Relaxed structures: amorphous Si65Mg35 oxynitride with 30% N

A learned potential made each cell by melting and quenching, and DFT then relaxed it at 0 K.

A cell of the glass, with its volume free (Mg15N18O42Si27), relaxed in r2SCAN+rVV10:
102
Lattice="10.5955 0 0 0 10.5955 0 0 0 10.5955" pbc="T T T"
O 0.706 3.536 0.171
N 6.262 4.975 0.211
O 6.212 9.622 0.234
Mg 10.276 0.381 0.31
N 1.72 10.143 0.276
O 2.963 4.757 0.661
N 5.163 7.465 0.92
Mg 6.657 1.608 0.993
O 3.983 9.601 1.411
O 8.87 6.86 1.528
Si 10.467 7.168 1.536
Si 5.554 9.175 1.79
N 5.314 2.779 1.919
Si 5.878 4.376 1.879
Si 2.613 10.299 1.954
O 0.002 0.634 2.208
O 3.054 1.236 2.268
O 0.635 6.002 2.324
O 0.241 8.59 2.306
O 6.148 0.063 2.351
O 8.157 1.604 2.398
Mg 2.421 5.172 2.548
Si 4.684 6.97 2.499
O 7.358 4.507 2.58
N 4.814 5.356 2.789
O 3.016 7.263 2.774
Si 10.054 9.862 2.936
Si 4.298 2.037 3.006
Mg 9.984 2.462 3.003
Mg 7.8 7.535 3.02
Si 7.56 0.303 3.148
N 8.449 9.494 3.125
N 5.671 8.182 3.262
O 1.053 3.635 3.422
N 2.276 9.682 3.594
O 3.563 3.169 3.985
Mg 10.448 5.457 4.014
Si 2.198 7.995 4.024
O 9.271 3.811 4.207
Si 7.835 4.576 4.159
O 4.852 1.129 4.26
N 8.295 6.227 4.47
O 10.464 10.291 4.508
Si 2.042 3.207 4.631
O 2.464 5.265 4.609
O 1.677 1.588 4.732
Mg 4.804 4.57 4.683
O 0.859 7.417 4.75
Si 1.464 0.034 4.787
O 7.331 0.56 4.789
N 6.64 3.965 5.174
O 3.261 7.709 5.335
Mg 5.284 8.232 5.357
Si 5.823 0.8 5.505
Mg 8.845 10.09 5.665
Si 2.944 6.143 5.889
Si 8.198 6.827 6.053
O 8.922 8.283 6.168
O 5.37 9.974 6.172
O 2.018 3.449 6.272
O 1.604 10.056 6.306
N 4.369 5.563 6.431
O 6.587 6.974 6.565
Si 6.759 3.309 6.695
Mg 0.125 7.43 6.684
N 6.04 1.791 6.853
O 1.695 5.965 7.038
N 9.216 5.959 7.104
O 9.777 0.334 7.22
O 8.388 3.081 7.16
Si 1.584 4.338 7.533
Si 5.588 5.93 7.515
Si 0.658 10.431 7.596
Si 9.16 4.452 7.745
Mg 5.462 0.24 8.011
N 6.409 4.468 7.997
N 0.121 3.846 8.14
Mg 8.297 1.252 8.375
O 0.644 8.986 8.416
O 1.489 0.869 8.532
O 7.207 10.107 8.564
O 2.575 4.288 8.856
N 5.077 6.75 8.915
O 3.947 10.529 9.184
N 8.729 4.413 9.519
Si 6.983 3.98 9.581
O 2.703 7.866 9.636
Si 2.585 0.614 9.717
Si 10.111 3.327 9.674
Mg 3.297 6.044 9.708
O 9.628 1.807 9.783
O 6.909 2.371 9.795
O 7.411 7.555 9.865
Si 1.265 8.5 9.926
Si 7.543 9.259 9.907
Mg 4.329 8.772 10.023
Mg 9.033 6.452 10.139
O 2.881 2.103 10.305
Si 6.014 6.623 10.313
Si 2.303 3.604 10.38
N 0.25 7.332 10.497
O 8.915 9.718 10.531

A cell of the glass, with its volume free (Mg14N18O41Si27), relaxed in r2SCAN+rVV10:
100
Lattice="10.4621 0 0 0 10.4621 0 0 0 10.4621" pbc="T T T"
Mg 7.587 1.278 0.37
Mg 2.571 8.659 0.431
O 10.429 9.814 0.376
Mg 5.053 6.646 0.542
N 5.962 10.38 0.724
O 8.725 4.998 0.767
Si 9.217 6.53 1.063
Si 3.374 3.509 1.192
N 4.686 4.643 1.288
Si 1.749 5.745 1.262
O 0.333 6.459 1.332
Mg 6.94 4.092 1.401
O 2.201 10.288 1.435
O 9.399 1.318 1.54
Si 0.365 0.321 1.698
O 3.778 2.062 1.805
O 2.667 7.054 1.843
N 1.947 4.239 2.027
O 6.038 7.849 2.146
Si 6.347 9.572 2.136
O 7.985 9.554 2.27
Si 2.716 1.02 2.442
O 7.308 2.398 2.366
N 1.178 1.691 2.578
N 8.614 7.074 2.569
Si 8.822 2.072 2.893
O 6.551 5.379 2.866
Si 4.939 4.907 2.956
N 0.072 9.674 2.993
Si 9.113 8.661 3.065
Si 0.959 3.278 3.217
Si 6.991 6.928 3.227
Si 2.907 7.138 3.543
N 9.698 3.402 3.584
N 5.853 10.229 3.648
O 4.125 6.081 3.666
O 4.847 3.55 3.75
O 3.535 8.583 3.838
O 3.315 0.656 3.905
Mg 6.051 1.958 3.914
O 8.824 0.989 4.126
O 1.596 6.756 4.368
Si 4.338 9.909 4.352
Si 9.915 10.297 4.524
O 1.641 3.562 4.661
N 6.714 7.305 4.806
N 9.099 8.815 4.794
Mg 3.492 3.368 5.131
Mg 7.103 9.328 5.204
N 7.439 2.988 5.272
Si 9.038 3.561 5.263
Mg 0.345 7.769 5.475
O 9.137 5.155 5.734
O 0.246 0.308 5.825
O 4.931 2.328 5.875
O 4.599 9.919 5.935
O 3.359 5.094 6.048
Mg 1.43 5.002 6.08
Si 6.159 3.391 6.277
Si 6.541 6.613 6.31
O 9.772 2.823 6.553
N 5.896 5.037 6.645
O 7.361 0.021 6.798
N 1.659 8.816 6.913
O 5.132 7.261 7.013
Mg 5.343 0.88 7.184
Mg 8.144 1.894 7.201
Si 4.249 5.803 7.175
Si 9.199 5.841 7.249
N 0.306 6.447 7.203
Mg 3.804 8.834 7.336
Si 0.651 10.129 7.305
N 7.864 6.916 7.418
O 6.419 2.697 7.763
O 1.784 4.053 7.92
O 2.977 6.832 7.893
Si 1.479 7.452 7.896
N 9.66 9.381 8.147
O 1.241 0.824 8.194
Mg 0.551 2.577 8.183
Si 8.013 9.97 8.244
O 8.754 4.772 8.461
O 4.264 4.878 8.623
O 4.636 10.246 8.613
Mg 6.265 4.381 8.823
O 8.145 0.929 8.999
N 6.91 8.896 9.031
Si 2.743 4.426 9.129
Si 7.531 7.318 9.095
O 1.185 8.039 9.47
Si 10.121 8.739 9.675
O 6.556 6.199 9.795
Si 5.448 9.521 9.823
O 10.204 3.109 9.871
Si 8.908 3.97 9.894
O 3.016 3.161 10.104
N 9.003 7.461 10.088
O 7.424 3.283 10.158
O 2.24 5.606 10.177
O 4.392 8.305 10.262

A cell of the glass, with its volume free (Mg15N18O42Si27), relaxed in r2SCAN+rVV10:
102
Lattice="10.6499 0 0 0 10.6499 0 0 0 10.6499" pbc="T T T"
Si 10.62 4.846 0.102
O 8.672 2.017 0.175
Si 1.239 1.246 0.3
Si 7.324 1.066 0.389
N 9.826 8.675 0.507
O 6.157 4.54 0.733
N 9.471 5.947 0.901
O 1.261 7.196 0.946
O 6.527 7.193 0.997
Si 2.645 8.051 1.063
N 2.426 2.029 1.188
O 7.935 10.466 1.246
Mg 4.303 1.308 1.286
N 10.635 0.68 1.413
N 6.271 1.91 1.351
N 0.471 3.925 1.421
Si 10.355 7.326 1.445
Si 9.474 10.042 1.41
O 3.744 6.946 1.524
Mg 9.637 2.615 1.791
Si 6.617 3.472 1.917
Si 1.964 3.418 2.055
O 8.256 3.905 2.167
O 3.284 4.416 2.253
O 2.307 9.086 2.261
Si 6.502 7.03 2.611
Si 9.131 5.464 2.676
O 4.18 0.071 2.801
Si 3.661 5.892 2.767
N 10.01 7.08 3.086
O 9.663 9.877 3.111
Si 0 0.604 3.192
O 7.657 6.03 3.266
O 5.214 6.166 3.325
O 6.082 3.542 3.433
O 6.786 8.421 3.407
Si 2.812 10.111 3.448
O 1.492 0.407 3.704
O 1.581 3.228 3.688
N 9.777 1.938 3.776
O 2.634 6.351 3.91
Mg 5.579 9.899 3.925
O 10.011 4.689 3.974
Mg 8.73 8.325 4.188
Mg 7.576 2.374 4.305
Si 0.109 3.215 4.379
Mg 0.725 6.31 4.4
O 6.625 0.737 4.718
Mg 6.121 4.875 4.885
N 3.204 9.521 4.977
Mg 3.154 7.517 5.417
O 7.503 3.664 5.779
O 5.781 9.389 5.941
O 0.196 3.246 5.988
O 1.294 7.303 6.018
Si 6.388 0.238 6.24
O 9.504 8.168 6.265
Si 2.47 10.321 6.298
O 2.449 1.279 6.375
O 0.853 9.914 6.363
N 4.72 6.942 6.477
O 4.908 4.287 6.629
O 7.227 7.322 6.579
Mg 9.164 3.866 6.741
Si 0.422 8.403 6.825
Mg 3.805 2.573 6.912
O 7.842 10.559 6.92
Si 5.816 8.1 6.99
N 5.46 1.27 7.184
O 9.226 5.665 7.228
Si 8.648 7.11 7.293
Mg 0.99 2.13 7.416
Mg 6.475 3.203 7.354
Si 4.692 5.675 7.566
O 3.054 9.767 7.766
N 8.92 2.116 8.047
O 2.443 3.165 8.202
O 3.131 5.693 8.159
Si 8.284 0.533 8.339
N 0.435 8.221 8.491
O 5.76 8.604 8.493
Si 5.508 1.255 8.905
O 8.552 7.62 8.912
N 5.714 5.683 9.016
Si 2.493 4.471 9.147
Mg 1.895 7.053 9.112
O 9.39 10.234 9.062
N 5.597 2.898 9.178
Si 9.779 8.685 9.41
Si 3.12 9.961 9.385
N 6.967 0.546 9.462
Si 9.487 2.601 9.531
O 0.388 2.075 9.731
N 1.139 5.257 9.661
O 4.305 0.444 9.765
O 9.382 4.185 9.788
O 1.795 0.028 10.022
Si 5.268 4.306 9.971
Mg 5.228 7.596 10.053
N 3.263 8.462 10.184
O 3.664 4.352 10.294
Mg 7.675 6.077 10.33

A cell of the glass, with its volume free (Mg14N18O41Si27), relaxed in r2SCAN+rVV10:
100
Lattice="10.5053 0 0 0 10.5053 0 0 0 10.5053" pbc="T T T"
O 2.333 3.542 0.002
Mg 9.112 0.967 0.259
N 0.178 5.303 0.258
O 0.365 10.211 0.333
O 5.248 9.702 0.401
Mg 6.375 3.584 0.494
O 5.197 5.262 0.556
Si 1.622 4.764 0.849
O 2.698 6.067 0.843
Mg 9.276 6.518 1.15
O 2.795 9.297 1.342
O 8.19 2.559 1.401
O 0.288 7.748 1.409
N 1.903 1.443 1.553
Si 4.176 5.995 1.601
Si 4.4 9.135 1.63
Si 1.508 10.297 1.566
Mg 9.836 3.571 1.869
N 4.856 7.502 2.051
O 5.79 2.96 2.311
O 8.687 5.156 2.389
N 1.474 4.203 2.53
Si 7.229 2.318 2.708
O 4.889 10.106 2.821
O 7.311 0.71 2.892
Si 0.472 8.089 2.931
Si 1.647 2.445 2.962
O 0.795 9.745 2.979
O 3.736 5.226 3.059
O 0.061 2.164 3.282
Si 5.803 7.379 3.556
O 9.513 7.835 3.595
N 6.985 8.633 3.572
Si 6.288 10.192 3.618
Mg 4.509 3.368 3.709
Si 2.093 5.358 3.72
Si 7.981 4.919 3.797
N 1.547 7.051 3.751
O 6.63 5.902 3.879
N 2.892 2.176 4.04
N 7.664 3.219 4.092
Si 8.392 8.528 4.538
Mg 10.364 0.751 4.626
N 4.725 7.374 4.814
O 3.323 9.919 4.763
O 6.055 0.188 5.093
O 9.009 4.893 5.108
Si 2.926 0.959 5.231
O 9.019 9.874 5.165
N 1.761 5.272 5.439
O 4.84 4.027 5.526
Si 1.384 6.963 5.49
Si 3.828 8.577 5.506
Si 8.605 3.294 5.552
O 1.428 0.805 5.849
Mg 5.473 5.817 5.829
O 7.976 7.503 5.766
O 9.484 2.018 5.947
O 10.484 7.313 6.233
N 2.488 7.941 6.322
N 4.181 1.39 6.384
Si 5.566 0.372 6.689
Si 4.215 3.121 6.724
O 4.918 9.181 6.685
O 7.694 3.658 6.897
Mg 8.804 0.114 7.023
Si 9.061 7.318 6.969
Si 1.638 4.625 7.103
O 7.045 0.917 7.177
Mg 0.878 1.977 7.346
N 2.659 3.342 7.264
O 0.222 3.938 7.598
O 6.177 5.691 7.669
O 8.818 5.957 7.82
Si 7.559 4.938 7.925
O 1.802 6.038 8.039
Si 2.369 7.635 8.005
O 8.78 8.595 7.963
O 5.108 3.108 8.093
O 10.227 0.443 8.303
Mg 6.857 2.417 8.371
Si 4.954 8.853 8.369
N 5.136 0.024 8.57
Mg 3.804 1.634 8.66
N 3.895 7.634 8.732
O 6.368 8.126 8.836
N 1.299 8.599 8.883
Si 0.91 10.208 9.165
N 2.003 1.056 9.253
O 7.722 4.117 9.343
Mg 9.912 4.182 9.334
Mg 5.327 6.34 9.328
Si 7.876 8.605 9.41
N 7.75 10.203 9.943
Si 6.14 0.227 9.986
O 6.127 1.828 10.187
Mg 1.1 7.161 10.306
O 8.284 7.41 10.353
Si 1.533 2.091 10.497
O 10.418 2.502 10.483

A cell of the glass, with its volume free (Mg15N18O42Si27), relaxed in r2SCAN+rVV10:
102
Lattice="10.7272 0 0 0 10.7272 0 0 0 10.7272" pbc="T T T"
O 1.237 9.881 0.036
O 6.493 10.588 0.005
N 0.148 1.457 0.52
N 10.639 4.9 0.503
Mg 10.176 9.08 0.587
N 7.335 8.159 0.809
Si 9.199 1.148 0.899
Si 10.046 6.465 0.877
Si 2.715 9.983 0.856
O 6.231 3.414 0.99
O 4.154 6.216 0.984
Si 1.477 4.519 1.106
Si 7.182 9.823 1.35
N 8.817 10.357 1.424
O 2.574 0.699 1.623
O 0.13 7.622 1.669
O 8.429 2.306 1.803
O 8.674 6.02 1.765
Mg 9.277 4.105 1.889
O 2.953 8.873 1.943
Si 1.162 1.584 1.955
N 1.803 3.123 1.974
Si 7.539 7.156 2.177
Si 6.831 2.838 2.339
O 1.815 5.614 2.253
Si 4.617 5.96 2.624
O 6.171 6.457 2.559
Mg 1.798 7.486 2.731
N 6.175 9.974 2.684
Mg 3.697 2.789 2.97
Mg 4.558 8.899 3.114
O 0.312 1.048 3.179
O 4.607 4.459 3.166
O 7.502 4.014 3.28
N 5.876 1.949 3.445
O 8.154 8.008 3.426
O 10.019 4.052 3.686
Mg 1.287 4.299 3.744
N 3.905 7.081 3.7
Si 6.41 0.376 3.916
Si 8.624 4.289 4.498
O 2.463 3.015 4.574
O 7.845 0.313 4.75
Mg 9.9 0.813 4.697
O 8.286 5.835 4.751
O 2.017 8.458 4.842
N 10.358 7.325 4.934
Si 8.641 7.393 4.864
O 1.904 5.869 5.013
Mg 5.95 3.608 5.063
Si 3.075 7.117 5.146
O 5.248 10.478 5.125
Si 0.582 8.522 5.729
N 8.045 3.461 5.831
O 0.011 10.005 5.815
Si 0.527 6.181 5.891
Si 2.95 3.017 6.096
O 10.726 4.68 6.08
O 3.147 1.273 6.248
O 4.3 3.894 6.224
O 10.661 1.877 6.308
N 7.905 8.048 6.251
Si 4.623 0.605 6.37
Mg 7.545 10.005 6.417
O 5.689 1.855 6.457
O 6.309 5.776 6.71
N 3.59 7.174 6.735
Mg 1.188 0.341 7.005
Si 0.309 3.32 7.025
N 0.884 7.369 7.099
Mg 4.564 5.526 7.281
Si 7.375 6.806 7.278
N 1.949 3.365 7.429
Si 8.372 4.078 7.35
O 8.6 5.694 7.701
Si 2.442 7.769 7.851
O 4.649 10.65 7.859
N 7.336 0.68 8.017
Si 6.257 2.023 7.991
N 2.301 9.456 8.002
Mg 9.308 1.592 8.199
N 9.809 3.544 8.194
O 7.118 3.442 8.31
O 0.027 0.431 8.653
O 7.007 7.355 8.812
Si 3.368 10.366 8.869
O 5.033 2.342 9.019
Mg 3.122 3.045 9.099
Mg 10.033 5.388 9.175
O 4.596 5.114 9.254
O 2.428 1.07 9.364
O 2.75 7.015 9.366
O 8.453 9.434 9.418
Si 7.594 0.088 9.58
Mg 5.943 3.871 9.94
Si 0.898 0.608 9.959
Si 8.023 7.917 9.959
O 8.548 1.351 10.101
N 9.51 7.144 10.146
Si 3.544 5.872 10.24
O 3.813 9.924 10.374
O 2.504 4.569 10.488

A cell of the glass, with its volume free (Mg15N18O44Si28), relaxed in r2SCAN+rVV10:
105
Lattice="10.8449 0 0 0 10.8449 0 0 0 10.8449" pbc="T T T"
O 3.077 7.687 0.044
O 5.431 0.436 0.181
Mg 8.947 3.145 0.216
N 5.11 3.281 0.172
Si 7.033 6.049 0.525
O 2.42 1.319 0.65
O 2.05 3.947 0.784
O 10.728 2.148 0.948
Mg 2.014 6.158 0.856
O 7.556 2.116 1.101
O 7.473 4.58 1.068
O 0.123 6.663 1.214
N 7.164 9.528 1.225
O 1.834 9.656 1.222
Si 6.375 3.269 1.265
Si 1.549 2.517 1.355
Si 3.074 8.548 1.424
Si 5.743 10.376 1.528
O 4.444 9.381 1.692
O 6.38 6.92 1.801
Si 7.273 8.275 2.317
O 8.782 7.783 2.467
Si 10.669 1.653 2.613
Si 10.123 6.921 2.556
N 2.897 7.379 2.627
O 5.806 0.506 2.795
O 10.456 0.045 2.944
Mg 7.584 1.413 2.911
N 5.911 3.351 2.883
N 1.348 2.211 2.959
O 9.466 2.606 3.141
O 9.699 5.462 3.167
O 0.118 8.128 3.367
Mg 5.072 7.213 3.5
O 6.634 8.563 3.774
Mg 4.874 1.804 3.856
Si 0.2 9.661 3.904
Si 9.597 4.086 4.084
Si 2.281 7.8 4.149
Si 6.47 4.189 4.221
N 1.827 9.515 4.465
N 5.851 5.704 4.69
O 7.804 1.052 4.83
O 3.289 1.212 4.753
N 8.062 3.86 4.776
O 1.457 6.54 4.793
Mg 1.619 2.445 4.917
O 3.723 7.733 5.045
N 0.07 4.004 5.051
Mg 7.905 9.13 5.201
O 2.58 4.116 5.26
O 10.076 9.88 5.268
N 5.761 2.968 5.447
Si 2.616 10.772 5.45
Mg 4.336 4.49 5.478
Si 1.266 5.065 5.459
Si 7.454 2.436 5.566
O 8.731 7.48 5.863
N 1.279 0.687 6.294
O 3.851 10.027 6.253
Si 6.026 6.191 6.365
Si 4.174 8.441 6.458
N 5.866 7.988 6.589
Si 0.02 10.445 6.62
O 4.614 5.641 6.965
O 7.41 10.241 7.018
O 1.31 5.454 7.09
N 7.403 5.489 7.226
Mg 5.401 2.344 7.324
N 7.672 2.319 7.281
Si 8.594 6.743 7.256
O 0.503 9.259 7.688
Si 8.164 0.732 7.83
O 10.619 3.416 7.843
O 3.371 7.968 7.766
Si 6.72 8.871 7.779
N 9.821 0.286 7.875
Mg 3.014 6.092 7.964
Mg 0.789 1.84 8.143
O 9.867 6.17 8.108
Si 7.475 3.988 8.164
Si 0.133 4.917 8.185
O 7.981 7.949 8.269
O 5.848 3.837 8.528
O 5.061 1.083 8.631
Si 10.565 9.916 8.994
N 5.933 9.31 9.187
O 2.204 2.636 9.263
O 7.594 0.539 9.355
O 8.421 3.966 9.42
Si 5.986 0.121 9.527
Mg 3.951 8.697 9.468
N 3.48 5.01 9.554
N 0.777 5.185 9.72
O 3.175 10.422 9.843
O 0.638 0.09 9.907
Si 2.113 4.138 9.901
Si 5.033 4.505 9.885
O 9.873 8.843 9.924
Mg 3.946 1.706 10.196
O 5.895 5.867 10.237
Mg 10.162 6.756 10.225
Mg 7.915 8.748 10.313
O 8.274 6.861 10.799
Si 1.982 10.705 10.833
